Relaxed structures from a DFT study of a Si vacancy near the interface of Si3N4 on Si(001)

They can include metastable forms and reference structures, such as a clean host or a free molecule. Learned potentials proposed many of the starting structures, and made any amorphous part.

A periodic cell (H18N72Si162), relaxed in r2SCAN:
252
Lattice="11.5491 0 0 0 11.5491 0 0.5542 0.4135 28.1478" pbc="T T T"
N 6.85 3.623 0.005
N 11.432 5.051 0.113
Si 6.664 8.992 0.07
N 6.581 10.681 0.121
Si 9.79 1.028 0.339
N 4.037 3.966 0.479
N 4.156 0.21 0.59
Si 9.987 8.401 0.711
Si 9.957 4.692 0.992
Si 2.482 3.505 1.17
Si 5.647 3.855 1.212
Si 2.865 7.74 1.302
Si 2.558 11.552 1.295
Si 5.661 11.432 1.416
Si 5.273 7.88 1.555
Si 9.924 2.5 2.244
Si 2.138 5.699 2.333
Si 9.796 6.533 2.429
Si 5.913 5.848 2.521
Si 5.992 1.953 2.558
Si 2.189 9.627 2.574
Si 2.292 1.845 2.732
Si 5.825 9.699 2.951
Si 8.018 2.185 3.735
Si 0.211 6.07 3.71
Si 0.2 2.159 3.765
Si 7.896 6.088 3.794
Si 3.983 5.792 3.885
Si 0.216 9.81 3.893
Si 7.993 9.813 3.909
Si 4.171 1.961 4.07
Si 3.893 9.737 4.223
Si 0.19 4.112 5.11
Si 7.944 4.104 5.127
Si 0.147 0.231 5.18
Si 7.943 0.235 5.178
Si 0.211 7.884 5.221
Si 4.069 3.954 5.31
Si 3.981 7.707 5.325
Si 7.868 7.919 5.265
Si 4.026 0.129 5.484
Si 9.841 4.065 6.525
Si 9.814 0.187 6.612
Si 2.078 4.032 6.563
Si 6.037 4.045 6.572
Si 5.95 7.843 6.626
Si 9.819 7.85 6.586
Si 2.027 0.199 6.677
Si 6.047 0.173 6.659
Si 2.078 7.834 6.662
Si 9.825 2.156 7.923
Si 6 2.138 7.965
Si 2.051 2.151 7.981
Si 2.08 5.914 7.987
Si 5.983 5.932 7.98
Si 9.825 5.943 7.96
Si 2.081 9.775 7.984
Si 5.986 9.764 7.981
Si 9.82 9.771 7.963
Si 4.028 2.146 9.285
Si 7.92 2.149 9.319
Si 4.028 5.944 9.309
Si 7.899 5.944 9.332
Si 7.896 9.741 9.35
Si 4.034 9.782 9.315
Si 11.701 2.15 9.351
Si 11.727 5.928 9.352
Si 11.729 9.747 9.362
Si 4.028 0.189 10.601
Si 7.901 0.185 10.609
Si 11.727 0.177 10.632
Si 4.014 4.053 10.69
Si 7.889 4.058 10.726
Si 4.024 7.845 10.703
Si 7.882 7.819 10.75
Si 11.729 4.054 10.751
Si 11.739 7.816 10.755
Si 5.959 0.223 11.927
Si 2.114 0.203 11.962
Si 9.808 11.669 11.97
Si 2.124 4.068 12.103
Si 5.924 4.075 12.054
Si 9.808 4.063 12.098
Si 2.13 7.827 12.128
Si 5.925 7.826 12.107
Si 9.807 7.779 12.116
Si 5.888 2.119 13.324
Si 9.814 2.052 13.274
Si 2.083 9.853 13.331
Si 5.981 9.868 13.279
Si 2.153 2.095 13.362
Si 9.804 9.755 13.357
Si 2.151 5.922 13.604
Si 5.885 5.906 13.565
Si 9.811 5.909 13.599
Si 7.86 2.01 14.534
Si 11.734 2.015 14.599
Si 4.052 10.018 14.576
Si 7.867 9.732 14.674
Si 11.717 9.773 14.714
Si 4.03 2.181 14.8
Si 7.816 5.834 14.921
Si 11.773 5.912 14.991
Si 4.031 5.916 15.123
Si 7.851 11.709 15.925
Si 4.122 8.214 15.973
Si 11.649 11.716 16.023
Si 4.014 0.269 16.139
Si 7.871 3.73 16.082
Si 11.724 3.778 16.106
Si 7.774 7.858 16.138
Si 11.849 7.97 16.241
Si 3.997 3.787 16.584
H 9.624 9.778 17.113
Si 9.687 0.668 17.278
Si 9.8 3.139 17.285
Si 9.747 8.29 17.291
Si 2.362 8.672 17.402
Si 6.033 11.682 17.394
Si 1.99 11.774 17.414
Si 5.912 8.513 17.46
Si 6.176 3.194 17.647
Si 1.807 3.281 17.747
N 6.079 10.112 18.181
N 2.104 10.236 18.271
N 6.288 1.528 18.463
N 1.622 1.616 18.504
N 2.776 7.405 18.533
N 5.659 7.342 18.717
H 6.398 6.649 18.8
N 9.808 3.969 18.881
N 6.654 4.31 18.946
H 11.584 7.143 18.887
H 6.816 10.075 18.897
N 1.337 4.496 18.951
N 4.02 5.069 19.431
Si 4.186 6.8 19.389
N 11.117 9.879 19.449
Si 9.916 11.146 19.392
Si 1.356 7.3 19.523
Si 9.803 8.704 19.592
Si 8.228 4.04 19.677
Si 11.332 4.223 19.772
Si 1.232 10.133 19.803
Si 0.769 1.342 20.077
N 8.716 10.067 20.073
N 10.651 0.858 20.228
Si 6.411 1.665 20.226
Si 5.372 4.276 20.186
Si 2.477 4.865 20.268
H 10.031 1.641 20.405
N 1.633 8.704 20.525
N 7.817 2.602 20.632
N 5.091 2.681 20.693
N 0.501 2.903 20.677
N 1.758 6.311 20.807
N 1.566 11.506 20.847
H 3.942 10.255 20.919
N 9.266 7.752 20.955
N 8.395 5.032 21.08
H 6.077 8.632 21.056
N 4.178 7.148 21.162
N 10.953 5.05 21.276
N 5.972 0.544 21.512
Si 2.602 7.707 21.495
H 6.522 5.766 21.598
Si 8.316 9.222 21.557
N 5.786 5.074 21.665
Si 9.592 6.145 21.665
N 6.592 9.213 21.716
N 3.093 4.352 21.821
N 3.955 10.394 21.931
Si 8.293 3.583 22.006
Si 11.245 3.466 22.064
Si 4.86 1.781 22.153
Si 4.293 5.684 22.215
Si 5.676 10.558 22.299
Si 2.613 11.463 22.298
N 3.149 1.561 22.379
N 9.775 2.77 22.405
H 11.591 8.712 22.367
Si 2.493 3.093 22.852
N 11.295 7.948 22.964
H 11.143 11.398 22.975
N 2.433 8.072 23.069
N 0.812 2.993 23.236
N 8.957 9.575 23.161
N 9.27 6.43 23.384
N 7.99 3.826 23.722
N 5.415 2.034 23.812
Si 1.102 7.417 23.847
Si 9.805 8.111 23.758
N 8.208 0.959 23.862
Si 9.092 2.429 23.931
N 4.229 5.928 23.919
N 2.075 10.823 23.896
N 1.368 5.775 24.039
N 6.042 10.813 24.002
N 10.901 11.445 23.964
H 4.462 7.912 24.232
Si 9.204 11.079 24.173
Si 2.672 9.214 24.303
Si 6.56 0.879 24.424
N 3.058 3.516 24.396
H 0.598 5.251 24.437
Si 8.396 5.356 24.469
Si 2.819 5.201 24.745
N 4.31 8.803 24.695
Si 11.989 2.69 24.865
N 7.047 6.316 24.895
Si 5.505 5.639 25.032
Si 0.773 11.415 24.985
N 10.267 2.532 25.103
Si 4.451 2.793 25.085
N 1.398 8.405 25.231
Si 5.551 9.769 25.3
N 10.056 8.432 25.442
N 1.227 1.422 25.645
N 5.232 4.137 25.801
N 8.782 10.872 25.848
N 11.994 4.076 25.884
N 9.144 4.937 26.011
N 6.509 1 26.162
Si 10.349 3.795 26.226
N 3.89 1.74 26.342
Si 11.683 8.81 26.276
N 7.002 8.867 26.297
Si 8.847 9.253 26.317
N 11.898 10.537 26.416
N 2.818 5.356 26.482
Si 6.784 7.107 26.451
N 4.714 10.569 26.526
N 5.216 6.522 26.586
Si 7.937 0.416 26.977
Si 4.992 0.622 27.005
Si 2.284 1.75 27.006
H 4.026 10.006 27.009
Si 4.441 5.077 27.077
Si 1.419 4.607 27.172
H 10.382 3.349 27.642
Si 8.606 5.15 27.682
N 7.838 6.66 27.69
N 8.872 1.499 27.792
N 11.581 8.114 27.776
H 7.701 3.059 28.028
N 2.055 3.228 27.973
H 8.472 7.386 28.016
H 3.038 8.357 28.025
N 8.954 9.1 28.047
Si 11.92 11.234 28.025
N 1.998 0.43 28.112
H 11.955 6.508 28.067

A periodic cell (H18N72Si162), relaxed in r2SCAN:
252
Lattice="11.5491 0 0 0 11.5491 0 0.5542 0.4135 28.1478" pbc="T T T"
N 6.861 3.595 0.014
N 8.302 8.688 0.044
N 10.97 8.955 0.03
N 11.403 5.104 0.071
Si 6.562 8.999 0.115
N 6.538 10.695 0.126
H 0.204 6.012 0.352
N 4.038 3.929 0.475
N 4.134 0.237 0.583
Si 9.779 0.744 0.581
Si 9.931 4.678 0.971
Si 2.481 3.467 1.166
Si 5.645 3.818 1.217
Si 2.82 7.705 1.303
Si 9.661 8.66 1.271
Si 2.544 11.508 1.277
Si 5.615 11.422 1.435
Si 5.195 7.826 1.537
Si 9.961 2.452 2.245
Si 2.135 5.654 2.349
Si 5.902 5.811 2.504
Si 9.786 6.452 2.451
Si 5.992 1.925 2.564
Si 2.201 9.593 2.575
Si 2.274 1.801 2.715
Si 5.74 9.649 2.924
Si 8.008 9.667 3.515
Si 11.585 9.712 3.501
Si 8.037 2.111 3.707
Si 0.208 6.007 3.728
Si 0.202 2.091 3.782
Si 7.885 5.987 3.781
Si 3.984 5.749 3.881
Si 4.157 1.911 4.055
Si 3.864 9.694 4.2
Si 0.149 11.604 5.033
Si 8.001 11.619 4.99
Si 0.194 4.049 5.109
Si 7.946 4.019 5.114
Si 0.212 7.922 5.091
Si 7.891 7.901 5.126
Si 4.062 3.903 5.294
Si 3.974 7.671 5.309
Si 4.032 11.625 5.462
Si 9.834 0.095 6.493
Si 6.039 3.985 6.545
Si 9.842 4.013 6.509
Si 5.984 7.814 6.538
Si 9.832 7.832 6.479
Si 6.103 11.637 6.544
Si 1.997 0.133 6.592
Si 2.076 3.986 6.553
Si 2.04 7.808 6.592
Si 2.043 2.076 7.928
Si 6.027 2.051 7.893
Si 9.826 2.068 7.85
Si 2.07 5.895 7.939
Si 6.004 5.907 7.916
Si 9.826 5.929 7.894
Si 2.083 9.735 7.937
Si 6.003 9.718 7.923
Si 9.823 9.724 7.9
Si 4.038 2.079 9.219
Si 4.037 5.924 9.248
Si 7.932 2.094 9.27
Si 11.696 2.095 9.302
Si 7.91 5.919 9.285
Si 11.721 5.904 9.308
Si 4.043 9.746 9.261
Si 7.907 9.705 9.303
Si 11.728 9.713 9.315
Si 4.026 4.014 10.618
Si 4.034 11.694 10.569
Si 7.906 11.693 10.581
Si 11.725 11.686 10.604
Si 7.899 4.022 10.673
Si 11.723 4.018 10.697
Si 4.032 7.818 10.663
Si 7.887 7.791 10.715
Si 11.738 7.79 10.72
Si 5.964 0.192 11.905
Si 2.116 11.723 11.935
Si 2.13 4.043 12.048
Si 5.929 4.047 12.008
Si 9.81 11.644 11.953
Si 9.81 4.038 12.063
Si 2.134 7.809 12.093
Si 5.93 7.806 12.077
Si 9.809 7.762 12.091
Si 9.817 2.035 13.255
Si 2.155 2.079 13.331
Si 5.894 2.1 13.298
Si 9.804 9.734 13.349
Si 2.084 9.829 13.318
Si 5.983 9.844 13.27
Si 5.891 5.885 13.532
Si 2.152 5.901 13.567
Si 9.812 5.891 13.571
Si 7.864 2.004 14.521
Si 11.74 2.01 14.587
Si 4.053 10.001 14.572
Si 7.868 9.721 14.676
Si 11.717 9.763 14.71
Si 4.032 2.174 14.779
Si 7.818 5.829 14.904
Si 11.775 5.907 14.969
Si 4.033 5.909 15.095
Si 7.856 11.707 15.922
Si 4.118 8.204 15.982
Si 11.652 11.714 16.02
Si 4.016 0.268 16.127
Si 7.874 3.729 16.072
Si 11.726 3.78 16.097
Si 7.772 7.848 16.15
Si 11.845 7.962 16.246
Si 4 3.794 16.562
H 9.618 9.772 17.135
Si 9.69 0.671 17.285
Si 9.802 3.15 17.287
Si 9.743 8.284 17.318
Si 2.357 8.675 17.413
Si 6.035 11.697 17.39
Si 1.993 11.783 17.414
Si 5.907 8.52 17.474
Si 6.178 3.216 17.645
Si 1.813 3.311 17.744
N 6.079 10.127 18.182
N 2.11 10.245 18.281
N 6.287 1.547 18.463
N 1.629 1.64 18.497
N 2.768 7.448 18.584
H 6.375 6.671 18.832
N 5.657 7.39 18.776
N 9.81 3.997 18.881
N 6.654 4.338 18.949
H 11.587 7.199 18.937
H 6.811 10.09 18.902
N 1.344 4.529 18.958
Si 4.178 6.851 19.442
Si 9.93 11.157 19.41
N 4.02 5.118 19.459
N 11.134 9.892 19.458
Si 1.357 7.348 19.581
Si 9.824 8.716 19.629
Si 8.231 4.075 19.68
Si 11.335 4.253 19.772
Si 1.246 10.152 19.817
Si 0.783 1.371 20.066
N 8.751 10.082 20.139
N 10.668 0.874 20.237
Si 6.417 1.692 20.224
Si 5.373 4.31 20.193
Si 2.474 4.905 20.285
H 10.046 1.659 20.4
N 7.822 2.631 20.629
N 1.634 8.744 20.595
N 5.101 2.712 20.7
N 0.503 2.929 20.675
N 1.588 11.54 20.835
N 1.744 6.34 20.854
H 3.986 10.244 20.91
N 9.309 7.774 21.012
H 6.149 8.693 21.037
N 8.398 5.061 21.096
N 4.151 7.185 21.224
N 10.953 5.073 21.286
N 5.988 0.572 21.519
H 6.522 5.801 21.612
Si 2.571 7.734 21.585
Si 8.36 9.229 21.624
N 5.787 5.107 21.675
Si 9.6 6.163 21.7
N 3.096 4.381 21.834
N 6.63 9.232 21.756
N 3.985 10.404 21.919
Si 8.295 3.604 22.007
Si 11.245 3.492 22.059
Si 4.876 1.808 22.159
Si 4.295 5.709 22.233
Si 5.701 10.582 22.308
Si 2.647 11.48 22.263
N 3.163 1.584 22.382
N 9.778 2.788 22.403
H 11.595 8.813 22.575
Si 2.501 3.118 22.854
H 11.032 11.571 22.854
N 11.306 8.01 23.122
N 0.816 3.05 23.238
N 2.404 8.102 23.174
N 8.962 9.556 23.268
N 9.292 6.44 23.438
N 7.988 3.834 23.722
N 5.429 2.053 23.82
N 8.22 0.962 23.888
Si 9.098 2.438 23.926
N 4.229 5.956 23.937
Si 9.81 8.107 23.887
N 2.096 10.852 23.855
N 10.889 11.533 23.863
Si 1.099 7.456 24.002
N 6.052 10.836 24.018
N 1.364 5.812 24.114
H 4.451 7.949 24.244
Si 9.221 11.094 24.21
Si 6.573 0.901 24.442
N 3.071 3.541 24.396
Si 2.674 9.264 24.381
H 0.602 5.279 24.519
Si 8.383 5.358 24.487
N 4.313 8.828 24.733
Si 2.833 5.218 24.762
Si 0.795 11.544 24.826
Si 11.982 2.758 24.862
N 7.045 6.338 24.909
Si 5.504 5.66 25.046
N 10.268 2.546 25.1
Si 4.459 2.811 25.085
Si 5.568 9.79 25.314
N 1.394 8.454 25.409
N 1.271 1.499 25.577
N 10.087 8.42 25.631
N 5.243 4.15 25.804
N 11.956 4.11 25.914
N 8.81 10.863 25.894
N 9.117 4.934 26.017
N 6.545 1.034 26.183
Si 10.313 3.788 26.244
N 11.888 10.726 26.214
N 3.905 1.75 26.335
N 7.002 8.877 26.331
Si 11.641 9.053 26.361
N 2.828 5.355 26.502
Si 6.779 7.118 26.473
Si 8.834 9.263 26.456
N 4.73 10.599 26.531
N 5.213 6.528 26.604
Si 7.954 0.406 27.009
Si 5.015 0.65 27.018
Si 2.29 1.742 26.976
H 4.069 10.029 27.044
Si 4.452 5.072 27.092
Si 1.425 4.612 27.171
H 10.278 3.363 27.644
Si 8.594 5.143 27.686
N 7.835 6.653 27.699
N 8.979 1.397 27.861
Si 11.993 11.089 27.888
H 7.722 3.038 28.05
N 2.036 3.209 27.959
H 2.974 8.277 28.02
H 8.404 7.376 28.131
N 1.995 11.924 28.055

A periodic cell (H18N72Si162, charge +1, net moment 1 μB), relaxed in r2SCAN:
252
Lattice="11.5491 0 0 0 11.5491 0 0.5542 0.4135 28.1478" pbc="T T T"
N 6.894 3.569 0.044
H 11.457 6.074 0.012
Si 6.592 8.975 0.041
N 11.427 5.043 0.114
N 6.582 10.666 0.111
Si 9.827 0.975 0.398
H 7.01 6.526 0.416
N 4.055 3.985 0.457
N 4.198 0.257 0.578
Si 9.677 7.945 0.691
Si 9.947 4.599 0.966
Si 2.5 3.521 1.15
Si 5.651 3.826 1.206
Si 2.609 0.04 1.279
Si 2.827 7.746 1.289
Si 5.686 11.438 1.408
Si 5.221 7.869 1.555
Si 9.952 2.453 2.264
Si 2.119 5.699 2.314
Si 5.866 5.818 2.541
Si 9.728 6.35 2.487
Si 2.198 9.653 2.546
Si 6 1.943 2.572
Si 2.308 1.865 2.72
Si 5.789 9.694 2.931
Si 8.025 2.167 3.738
Si 0.212 6.057 3.715
Si 0.225 2.147 3.778
Si 7.828 6.032 3.835
Si 0.204 9.818 3.826
Si 3.938 5.787 3.891
Si 7.902 9.791 3.942
Si 4.174 1.953 4.074
Si 3.874 9.735 4.21
Si 0.19 4.101 5.116
Si 0.161 0.208 5.168
Si 7.954 0.231 5.182
Si 7.934 4.061 5.156
Si 0.203 7.9 5.185
Si 4.063 3.944 5.312
Si 3.971 7.708 5.32
Si 7.87 7.884 5.276
Si 4.027 0.119 5.482
Si 9.844 4.055 6.533
Si 9.831 0.173 6.605
Si 2.075 4.025 6.569
Si 6.025 4.027 6.585
Si 2.06 7.831 6.645
Si 5.938 7.833 6.624
Si 9.83 7.846 6.578
Si 2.027 0.187 6.674
Si 6.045 0.158 6.657
Si 9.828 2.142 7.922
Si 2.05 2.138 7.979
Si 5.997 2.121 7.97
Si 2.077 5.914 7.979
Si 5.984 5.923 7.98
Si 9.829 5.939 7.958
Si 2.079 9.765 7.98
Si 5.987 9.753 7.981
Si 9.822 9.763 7.96
Si 4.024 2.134 9.287
Si 7.922 2.14 9.318
Si 4.025 5.942 9.304
Si 7.903 5.941 9.329
Si 7.899 9.733 9.347
Si 4.032 9.772 9.311
Si 11.703 2.141 9.352
Si 11.73 5.924 9.351
Si 11.73 9.74 9.361
Si 4.026 0.178 10.601
Si 7.902 0.177 10.607
Si 11.728 0.169 10.632
Si 4.015 4.048 10.684
Si 11.731 4.049 10.748
Si 7.892 4.054 10.721
Si 4.025 7.84 10.703
Si 7.884 7.814 10.749
Si 11.74 7.812 10.755
Si 5.96 0.217 11.925
Si 2.114 0.197 11.963
Si 5.926 4.073 12.049
Si 9.809 11.664 11.97
Si 2.126 4.066 12.1
Si 9.81 4.061 12.094
Si 2.131 7.825 12.128
Si 5.927 7.823 12.105
Si 9.809 7.777 12.115
Si 9.817 2.05 13.27
Si 5.891 2.117 13.319
Si 2.083 9.849 13.334
Si 5.983 9.865 13.279
Si 2.156 2.093 13.359
Si 9.806 9.752 13.358
Si 2.153 5.921 13.603
Si 5.888 5.904 13.562
Si 9.814 5.908 13.596
Si 7.863 2.011 14.529
Si 11.737 2.015 14.596
Si 4.054 10.018 14.576
Si 7.87 9.731 14.675
Si 11.718 9.773 14.716
Si 4.034 2.182 14.796
Si 7.819 5.836 14.918
Si 11.775 5.915 14.989
Si 4.034 5.919 15.121
Si 7.856 11.711 15.921
Si 4.125 8.217 15.976
Si 11.652 11.719 16.024
Si 4.018 0.272 16.134
Si 7.877 3.734 16.075
Si 11.729 3.782 16.1
Si 7.776 7.858 16.14
Si 11.849 7.972 16.244
Si 4.003 3.793 16.577
H 9.623 9.783 17.119
Si 9.69 0.673 17.278
Si 9.806 3.145 17.28
Si 9.747 8.294 17.296
Si 2.363 8.68 17.402
Si 6.037 11.688 17.389
Si 1.996 11.781 17.412
Si 5.915 8.521 17.462
Si 6.182 3.205 17.638
Si 1.815 3.292 17.74
N 6.084 10.121 18.18
N 2.111 10.244 18.273
N 6.294 1.539 18.454
N 1.631 1.627 18.499
N 2.776 7.423 18.543
N 5.665 7.359 18.729
H 6.392 6.651 18.793
N 9.816 3.982 18.875
N 6.661 4.323 18.938
N 1.344 4.511 18.944
H 11.586 7.162 18.897
H 6.823 10.085 18.895
N 4.026 5.088 19.433
Si 4.188 6.821 19.394
N 11.126 9.889 19.45
Si 9.924 11.156 19.394
Si 1.358 7.317 19.534
Si 9.814 8.713 19.597
Si 8.235 4.055 19.667
Si 11.34 4.237 19.763
Si 1.239 10.143 19.803
Si 0.78 1.355 20.067
N 8.73 10.077 20.09
N 10.662 0.869 20.226
Si 6.422 1.677 20.212
Si 5.38 4.29 20.177
Si 2.48 4.881 20.262
H 10.043 1.656 20.389
N 1.633 8.719 20.542
N 7.827 2.612 20.621
N 5.103 2.694 20.685
N 0.512 2.917 20.67
N 1.759 6.322 20.814
N 1.577 11.521 20.843
H 3.952 10.242 20.912
N 9.283 7.763 20.966
H 6.1 8.647 21.049
N 8.401 5.042 21.077
N 4.174 7.167 21.171
N 10.96 5.06 21.272
N 5.987 0.556 21.503
Si 2.596 7.718 21.512
H 6.527 5.782 21.587
Si 8.331 9.227 21.567
N 5.793 5.088 21.659
Si 9.6 6.153 21.661
N 6.606 9.219 21.725
N 3.1 4.364 21.814
N 3.968 10.399 21.922
Si 8.304 3.589 21.993
Si 4.879 1.794 22.141
Si 11.255 3.478 22.053
Si 4.298 5.698 22.198
Si 5.687 10.569 22.286
Si 2.631 11.473 22.28
N 3.17 1.57 22.382
N 9.788 2.777 22.396
H 11.593 8.73 22.39
Si 2.508 3.104 22.841
N 11.3 7.972 22.996
H 11.138 11.422 22.96
N 2.424 8.085 23.093
N 0.825 3.009 23.229
N 8.96 9.571 23.188
N 9.283 6.434 23.389
N 8 3.827 23.713
N 5.449 2.057 23.797
Si 9.81 8.111 23.779
N 8.23 0.955 23.864
Si 9.105 2.43 23.916
N 4.227 5.952 23.901
Si 1.099 7.432 23.877
N 2.091 10.836 23.886
N 1.367 5.789 24.041
N 6.046 10.831 23.995
N 10.913 11.455 23.954
H 4.455 7.936 24.235
Si 9.219 11.075 24.179
Si 2.667 9.229 24.317
Si 6.581 0.891 24.414
N 3.077 3.534 24.386
H 0.596 5.254 24.419
Si 8.399 5.357 24.453
Si 2.825 5.218 24.727
N 4.303 8.823 24.705
Si 11.996 2.709 24.852
N 7.056 6.329 24.885
Si 0.801 11.444 24.945
Si 5.501 5.67 25.006
N 10.277 2.535 25.093
Si 4.49 2.828 25.054
N 1.39 8.417 25.276
Si 5.544 9.793 25.287
N 10.066 8.419 25.485
N 1.255 1.448 25.628
N 5.254 4.172 25.786
N 11.991 4.089 25.881
N 8.802 10.853 25.859
N 9.141 4.946 26
N 6.552 1.013 26.158
Si 10.348 3.799 26.21
N 3.946 1.778 26.312
N 6.984 8.872 26.287
Si 11.672 8.866 26.312
Si 8.828 9.233 26.332
Si 6.771 7.111 26.42
N 11.932 10.584 26.391
N 2.821 5.378 26.468
N 4.731 10.6 26.526
N 5.193 6.564 26.555
Si 7.963 0.397 26.977
Si 5.031 0.654 26.993
Si 2.35 1.808 26.953
H 4.021 10.055 26.997
Si 4.448 5.104 27.056
Si 1.429 4.624 27.153
H 10.347 3.349 27.619
N 7.835 6.622 27.64
Si 8.608 5.117 27.66
N 8.927 1.435 27.825
N 2.08 3.252 27.948
N 11.558 8.293 27.894
Si 12.055 11.373 27.923
H 3.031 8.343 28.001
N 2.102 0.488 28.052
H 7.782 3.01 28.136
N 8.879 9.072 28.071
